Relaxed structures from a DFT study of Be on In's site at the In core of the 90° Shockley partial in InP (F-43m)

They can include metastable forms and reference structures, such as a clean host or a free molecule. Learned potentials proposed many of the starting structures, and made any amorphous part.

The defect in the dipole's cell (BeIn287P288, charge +1), relaxed in r2SCAN:
576
Lattice="20.4103 -20.5032 0.021 22.9027 20.5032 -0.0398 0 0 16.707" pbc="T T T"
In 23.622 -16.656 0.014
P 11.418 -10.669 0.022
In 8.964 -6.359 0.014
In 30.705 -6.437 0.018
P 30.784 -3.87 0.004
P 37.695 -3.933 -0.004
P 8.875 -3.794 0.016
In 3.968 -2.982 0.01
In 1.12 0.429 0.007
In 8.292 0.42 0.047
P 36.88 2.935 -0.008
P 17.408 6.391 -0.007
P 24.597 6.42 -0.011
P 31.883 6.358 0.037
In 34.307 7.249 -0.007
In 19.807 7.25 -0.013
In 27.02 7.267 -0.003
P 12.655 9.774 -0.017
P 19.829 9.806 -0.002
P 27.057 9.829 -0.008
In 15.045 10.622 0.026
In 22.226 10.68 -0.013
In 29.477 10.689 0.007
P 22.181 13.241 -0.017
P 29.452 13.255 -0.014
In 17.393 14.022 -0.007
In 24.586 14.099 -0.022
In 19.641 17.492 -0.033
P 3.552 -0.442 0.078
In 31.866 3.778 0.11
P 15.008 13.169 0.083
In 33.186 -3.091 0.285
P 33.934 -0.619 0.899
P 36.007 -0.631 1.741
P 15.643 -0.302 1.838
P 12.749 -3.732 1.944
In 11.546 0.642 1.913
In 12.672 -6.316 2.034
In 15.249 -2.859 1.993
P 30.049 -0.502 2.001
P 22.934 -0.43 2.048
In 18.131 0.428 2.039
In 25.379 0.445 1.985
In 40.854 0.448 2.04
P 11.405 3.135 2.045
In 13.856 3.842 2.023
In 6.76 3.901 2.045
In 9.057 7.293 2.032
In 23.227 17.509 2.049
P 22.85 20.057 2.048
P 17.628 -17.506 2.09
In 20.038 -16.645 2.096
P 19.913 -14.091 2.094
P 27.083 -14.059 2.07
In 15.031 -13.266 2.099
In 22.319 -13.239 2.093
P 15.037 -10.685 2.094
P 22.286 -10.683 2.086
P 29.449 -10.673 2.075
In 31.864 -9.907 2.083
In 10.214 -9.769 2.115
In 17.463 -9.819 2.094
In 24.684 -9.821 2.086
P 31.848 -7.369 2.088
P 24.721 -7.266 2.081
P 10.23 -7.18 2.103
P 17.517 -7.25 2.094
In 19.947 -6.405 2.085
In 27.12 -6.421 2.08
P 27.227 -3.864 2.069
P 5.231 -3.814 2.109
P 20.1 -3.845 2.087
In 36.516 -3.144 2.099
In 22.524 -2.971 2.071
In 29.624 -3.044 2.088
In 7.652 -2.915 2.138
In 4.814 0.434 2.134
P 4.402 2.977 2.077
P 18.476 2.975 2.062
P 25.703 2.991 2.055
In 35.546 3.719 2.079
In 20.879 3.848 2.064
In 28.16 3.822 2.068
P 35.509 6.317 2.068
P 13.845 6.39 2.054
P 20.993 6.403 2.077
P 28.241 6.389 2.078
In 16.235 7.243 2.082
In 30.675 7.236 2.129
In 23.397 7.276 2.076
P 16.241 9.788 2.107
P 23.434 9.836 2.078
P 30.705 9.818 2.095
In 18.632 10.65 2.087
In 25.846 10.696 2.078
P 18.585 13.204 2.089
P 25.815 13.259 2.07
In 20.97 14.081 2.073
In 28.231 14.126 2.076
P 20.84 16.638 2.056
In 34.228 -6.544 2.218
P 33.034 2.881 2.248
P 7.289 -0.367 2.251
P 34.168 -4.005 2.406
In 32.352 0.413 2.647
P 12.362 -0.484 4.007
In 28.827 0.424 4.033
In 37.089 0.426 3.991
P 16.401 -3.747 4.134
In 11.612 -2.967 4.106
P 26.44 -0.441 4.121
P 39.571 -0.438 4.058
In 21.727 0.438 4.133
In 14.754 0.462 4.119
P 22.066 2.984 4.147
P 36.852 2.97 4.148
In 39.292 3.839 4.131
In 24.491 3.852 4.142
P 10.253 6.515 4.13
In 12.672 7.257 4.145
P 24.444 16.65 4.142
In 19.641 17.525 4.132
P 21.232 -17.518 4.183
In 23.63 -16.658 4.188
P 16.277 -14.103 4.181
P 23.507 -14.105 4.181
In 18.697 -13.242 4.181
In 25.9 -13.248 4.177
P 11.422 -10.68 4.194
P 18.676 -10.681 4.177
P 25.854 -10.697 4.173
In 28.249 -9.868 4.168
In 13.836 -9.769 4.173
In 21.091 -9.83 4.175
P 21.14 -7.271 4.169
P 28.25 -7.328 4.17
P 13.862 -7.182 4.155
In 30.664 -6.598 4.182
In 23.546 -6.404 4.167
In 9.023 -6.26 4.198
In 16.3 -6.328 4.155
P 30.643 -4.074 4.161
P 37.707 -3.907 4.2
P 23.686 -3.848 4.159
P 9.047 -3.65 4.206
In 3.943 -2.989 4.187
In 18.884 -2.962 4.156
In 26.091 -2.988 4.155
P 3.559 -0.444 4.174
P 19.266 -0.42 4.161
In 1.147 0.435 4.151
P 29.355 2.944 4.178
P 14.941 3.004 4.15
P 7.877 3.105 4.16
In 17.34 3.848 4.159
In 10.241 3.993 4.178
P 31.879 6.349 4.241
P 17.41 6.399 4.174
P 24.608 6.415 4.156
In 34.31 7.234 4.163
In 19.807 7.255 4.167
In 27.029 7.275 4.161
P 12.652 9.8 4.16
P 19.83 9.808 4.172
P 27.076 9.845 4.162
In 15.054 10.608 4.204
In 22.225 10.679 4.167
In 29.498 10.723 4.174
P 22.178 13.236 4.161
P 29.503 13.306 4.16
In 17.396 14.04 4.183
In 24.58 14.094 4.156
In 31.85 3.769 4.33
P 15.029 13.147 4.258
In 8.373 0.591 4.409
In 32.928 -3.128 4.485
P 32.252 -0.638 5.125
In 10.843 0.597 5.742
P 30.172 -0.637 5.944
P 36.127 -0.503 6.136
In 40.827 0.434 6.148
P 17.517 -7.227 6.235
In 19.948 -6.396 6.249
P 20.093 -3.839 6.234
In 29.586 -3.132 6.235
In 22.519 -2.972 6.242
P 22.911 -0.43 6.221
In 25.33 0.459 6.224
P 11.435 3.048 6.198
P 18.49 2.977 6.25
P 25.679 3.001 6.241
In 20.895 3.843 6.241
In 28.122 3.85 6.237
P 13.838 6.424 6.239
In 9.061 7.295 6.237
In 23.404 7.268 6.246
P 25.803 13.241 6.243
In 20.976 14.096 6.246
In 28.217 14.1 6.244
P 20.839 16.655 6.224
In 23.227 17.524 6.228
P 22.863 20.075 6.196
P 17.604 -17.517 6.263
In 20.022 -16.658 6.27
P 19.902 -14.099 6.272
P 27.083 -14.063 6.279
In 15.074 -13.221 6.269
In 22.311 -13.249 6.271
P 15.054 -10.653 6.258
P 22.277 -10.69 6.267
P 29.451 -10.669 6.262
In 31.863 -9.891 6.276
In 10.216 -9.776 6.282
In 17.475 -9.794 6.256
In 24.676 -9.829 6.26
P 24.707 -7.276 6.259
P 31.851 -7.349 6.291
P 10.23 -7.188 6.282
In 27.109 -6.449 6.261
In 12.67 -6.315 6.271
P 27.19 -3.896 6.256
P 5.201 -3.848 6.267
P 12.741 -3.728 6.284
In 36.51 -3.052 6.272
In 7.609 -2.929 6.279
In 15.246 -2.906 6.277
P 7.002 -0.434 6.328
In 4.629 0.427 6.304
In 18.111 0.435 6.288
P 4.38 2.983 6.265
In 35.64 3.843 6.278
In 6.748 3.893 6.273
In 13.822 3.878 6.251
P 21 6.402 6.251
P 28.229 6.41 6.257
P 35.558 6.404 6.254
In 16.237 7.251 6.269
In 30.661 7.26 6.304
P 16.245 9.797 6.293
P 23.434 9.827 6.252
P 30.699 9.834 6.27
In 18.638 10.651 6.262
In 25.845 10.68 6.251
P 18.597 13.201 6.262
In 34.24 -6.533 6.362
P 15.647 -0.365 6.36
P 33.22 2.938 6.429
P 34.194 -3.989 6.481
In 33.846 0.461 6.819
P 10.56 -0.447 8.081
P 26.623 -0.429 8.241
In 29.117 0.433 8.182
In 37.366 0.403 8.17
In 28.277 -9.812 8.348
P 21.131 -7.256 8.345
P 13.895 -7.231 8.334
In 16.332 -6.386 8.342
In 23.542 -6.395 8.345
P 16.475 -3.829 8.33
P 23.687 -3.832 8.335
In 18.925 -2.985 8.336
In 26.095 -2.958 8.334
In 11.27 -2.919 8.275
P 19.358 -0.451 8.318
P 39.756 -0.451 8.283
In 21.762 0.444 8.312
P 36.882 2.936 8.346
P 7.932 2.982 8.334
P 22.074 2.99 8.333
P 29.386 2.974 8.305
P 15.013 3.104 8.338
In 10.288 3.9 8.298
In 17.388 3.907 8.342
In 24.491 3.866 8.332
In 39.296 3.855 8.326
P 10.256 6.445 8.307
P 24.599 6.421 8.342
In 34.306 7.247 8.346
In 12.656 7.257 8.328
In 19.838 7.286 8.343
In 27.02 7.264 8.35
P 12.652 9.794 8.337
P 27.054 9.825 8.346
In 22.24 10.695 8.341
P 29.44 13.243 8.34
P 22.186 13.253 8.336
In 17.396 14.027 8.346
In 24.59 14.105 8.332
P 24.458 16.662 8.316
In 19.643 17.495 8.321
P 21.22 -17.52 8.361
In 23.614 -16.655 8.37
P 16.281 -14.088 8.363
P 23.511 -14.097 8.361
In 18.699 -13.226 8.36
In 25.894 -13.201 8.354
P 11.417 -10.671 8.377
P 18.669 -10.661 8.353
P 25.876 -10.652 8.35
In 13.843 -9.802 8.355
In 21.087 -9.817 8.352
P 28.305 -7.26 8.351
In 8.95 -6.376 8.373
In 30.71 -6.443 8.371
P 30.786 -3.875 8.357
P 37.697 -3.928 8.35
P 8.853 -3.819 8.374
In 3.965 -2.98 8.365
P 3.546 -0.44 8.431
In 1.117 0.429 8.361
In 8.173 0.409 8.416
P 17.446 6.446 8.353
P 31.882 6.357 8.39
P 19.845 9.835 8.352
In 15.046 10.629 8.381
In 29.473 10.68 8.361
P 15.01 13.176 8.437
In 14.546 0.595 8.531
In 31.864 3.777 8.462
In 33.188 -3.092 8.638
P 33.935 -0.619 9.253
In 12.072 0.595 9.836
P 36.008 -0.63 10.095
P 12.756 -3.716 10.292
In 25.384 0.448 10.333
P 17.629 -17.506 10.445
P 19.912 -14.088 10.446
P 27.085 -14.063 10.426
In 22.319 -13.237 10.447
P 15.037 -10.683 10.449
P 22.284 -10.68 10.438
P 29.45 -10.674 10.43
In 31.866 -9.909 10.447
In 17.461 -9.811 10.448
In 24.684 -9.818 10.439
P 31.85 -7.37 10.446
P 24.718 -7.262 10.432
In 19.941 -6.402 10.438
In 27.119 -6.418 10.433
In 12.673 -6.298 10.388
P 27.224 -3.86 10.42
P 20.094 -3.841 10.437
In 22.52 -2.966 10.423
In 29.623 -3.045 10.439
In 15.283 -2.918 10.408
P 30.044 -0.501 10.35
P 22.942 -0.426 10.394
In 18.282 0.429 10.436
In 40.86 0.449 10.398
P 4.393 2.976 10.431
P 11.434 3.038 10.376
P 18.516 2.984 10.425
P 25.706 2.994 10.41
In 35.545 3.719 10.432
In 28.162 3.823 10.422
In 6.754 3.894 10.397
In 13.793 3.948 10.396
In 20.907 3.857 10.427
P 35.508 6.317 10.422
P 21.009 6.413 10.432
P 28.242 6.391 10.432
P 13.846 6.477 10.431
In 9.063 7.291 10.384
In 16.251 7.267 10.441
In 23.409 7.282 10.433
P 23.439 9.841 10.432
P 30.707 9.819 10.449
In 18.64 10.665 10.442
In 25.849 10.697 10.433
P 18.589 13.217 10.444
P 25.814 13.259 10.425
In 20.975 14.088 10.428
In 28.229 14.123 10.432
P 20.843 16.644 10.411
In 23.23 17.513 10.405
P 22.859 20.061 10.411
In 20.038 -16.643 10.452
In 15.031 -13.265 10.453
In 10.216 -9.767 10.47
P 10.234 -7.18 10.457
P 17.51 -7.24 10.451
P 5.226 -3.819 10.463
In 36.517 -3.143 10.454
In 7.648 -2.923 10.5
P 15.908 -0.432 10.465
In 4.787 0.432 10.502
In 30.677 7.237 10.484
P 16.249 9.81 10.464
In 34.229 -6.543 10.573
P 7.242 -0.384 10.635
P 33.032 2.882 10.6
P 34.169 -4.004 10.76
In 32.348 0.413 10.997
P 12.365 -0.421 12.227
In 37.089 0.426 12.345
P 39.571 -0.438 12.412
In 28.826 0.425 12.386
P 21.233 -17.518 12.539
In 23.632 -16.659 12.544
P 16.277 -14.103 12.535
P 23.508 -14.105 12.536
In 18.697 -13.242 12.533
In 25.9 -13.248 12.528
P 11.423 -10.678 12.55
P 18.675 -10.68 12.528
P 25.854 -10.697 12.526
In 28.249 -9.868 12.521
In 13.835 -9.763 12.528
In 21.09 -9.828 12.527
P 21.138 -7.269 12.521
P 28.248 -7.328 12.522
P 13.862 -7.176 12.509
In 30.663 -6.597 12.537
In 23.544 -6.401 12.519
In 16.307 -6.342 12.54
In 9.035 -6.244 12.548
P 30.642 -4.073 12.514
P 23.685 -3.844 12.51
In 3.945 -2.99 12.542
In 18.897 -2.967 12.521
In 26.09 -2.983 12.508
In 11.651 -2.883 12.454
P 26.438 -0.436 12.476
In 1.154 0.435 12.52
In 21.799 0.44 12.517
P 29.356 2.945 12.532
P 14.94 2.981 12.459
P 22.084 2.99 12.514
P 36.852 2.97 12.502
P 7.887 3.095 12.504
In 17.328 3.838 12.504
In 39.292 3.84 12.486
In 24.503 3.859 12.503
In 10.265 3.963 12.456
P 17.414 6.393 12.525
P 24.615 6.42 12.515
P 10.258 6.495 12.475
In 34.311 7.236 12.517
In 12.668 7.262 12.535
In 19.808 7.254 12.518
In 27.035 7.28 12.517
P 12.65 9.805 12.532
P 19.831 9.808 12.525
P 27.081 9.85 12.517
In 22.227 10.68 12.521
In 29.503 10.73 12.528
P 22.179 13.237 12.515
P 29.513 13.313 12.513
In 17.397 14.041 12.539
In 24.581 14.095 12.511
P 24.445 16.651 12.498
In 19.642 17.525 12.487
P 37.707 -3.906 12.556
P 16.42 -3.77 12.554
P 9.075 -3.636 12.553
P 3.568 -0.443 12.56
P 19.371 -0.438 12.558
In 14.76 0.42 12.572
P 31.88 6.351 12.596
In 15.053 10.61 12.561
P 15.029 13.149 12.615
In 31.85 3.77 12.683
In 32.927 -3.127 12.838
In 8.369 0.58 12.76
P 32.251 -0.637 13.476
In 10.887 0.644 13.981
P 30.171 -0.635 14.297
P 36.125 -0.504 14.489
In 40.825 0.433 14.504
P 11.436 3.076 14.525
P 17.605 -17.517 14.617
In 20.023 -16.658 14.624
P 19.902 -14.1 14.625
P 27.085 -14.065 14.631
In 15.073 -13.221 14.623
In 22.31 -13.249 14.623
P 15.054 -10.653 14.61
P 22.277 -10.69 14.619
P 29.45 -10.675 14.613
In 31.859 -9.886 14.64
In 10.22 -9.766 14.636
In 17.479 -9.808 14.615
In 24.675 -9.828 14.611
P 24.706 -7.275 14.61
P 31.848 -7.346 14.649
P 10.239 -7.176 14.633
P 17.528 -7.246 14.605
In 19.955 -6.402 14.609
In 27.108 -6.448 14.613
In 12.677 -6.29 14.621
P 27.189 -3.895 14.608
P 5.21 -3.845 14.62
P 20.106 -3.847 14.597
P 12.756 -3.7 14.636
In 29.584 -3.13 14.587
In 36.508 -3.052 14.627
In 22.53 -2.975 14.602
In 7.624 -2.941 14.616
P 22.941 -0.435 14.612
In 18.143 0.425 14.623
In 25.351 0.461 14.595
P 4.394 2.982 14.619
P 18.478 2.973 14.601
P 25.687 3.004 14.602
In 13.854 3.794 14.588
In 20.884 3.843 14.597
In 35.639 3.843 14.632
In 6.762 3.891 14.612
In 28.128 3.854 14.594
P 13.85 6.359 14.604
P 20.996 6.4 14.605
P 28.233 6.414 14.613
P 35.558 6.404 14.608
In 16.228 7.238 14.613
In 9.063 7.286 14.575
In 23.401 7.268 14.602
P 16.242 9.785 14.646
P 23.433 9.827 14.606
P 30.704 9.841 14.624
In 18.635 10.642 14.615
In 25.845 10.682 14.605
P 18.595 13.194 14.617
P 25.807 13.243 14.597
In 20.973 14.091 14.601
In 28.222 14.102 14.595
P 20.838 16.651 14.579
In 23.226 17.522 14.583
P 22.859 20.073 14.555
In 34.238 -6.533 14.717
In 15.26 -2.857 14.679
P 7.055 -0.441 14.718
In 4.668 0.429 14.682
In 30.664 7.266 14.659
P 34.191 -3.989 14.835
P 15.659 -0.306 14.848
P 33.219 2.938 14.782
In 33.844 0.461 15.171
P 10.801 -0.371 16.458
In 29.125 0.433 16.541
In 37.362 0.402 16.522
In 11.301 -2.909 16.641
P 39.75 -0.455 16.635
P 26.636 -0.432 16.608
In 10.274 3.923 16.606
P 21.226 -17.519 16.714
P 16.281 -14.09 16.716
P 23.511 -14.098 16.713
In 18.7 -13.233 16.715
In 25.893 -13.201 16.702
P 18.673 -10.671 16.71
P 25.873 -10.653 16.701
In 13.844 -9.801 16.706
In 21.09 -9.822 16.707
In 28.275 -9.815 16.697
P 21.138 -7.262 16.703
P 28.303 -7.263 16.703
P 13.895 -7.228 16.682
In 16.334 -6.393 16.7
In 23.547 -6.399 16.701
P 16.491 -3.837 16.694
P 23.695 -3.838 16.693
In 18.937 -2.986 16.693
In 26.101 -2.96 16.69
P 19.34 -0.449 16.691
In 21.75 0.44 16.681
Be 15.238 0.709 16.689
P 14.962 2.823 16.674
P 7.939 2.981 16.686
P 22.065 2.987 16.687
P 29.39 2.974 16.661
In 17.306 3.844 16.684
In 24.484 3.865 16.687
In 39.294 3.853 16.679
P 10.256 6.458 16.659
In 12.669 7.234 16.672
P 24.46 16.658 16.67
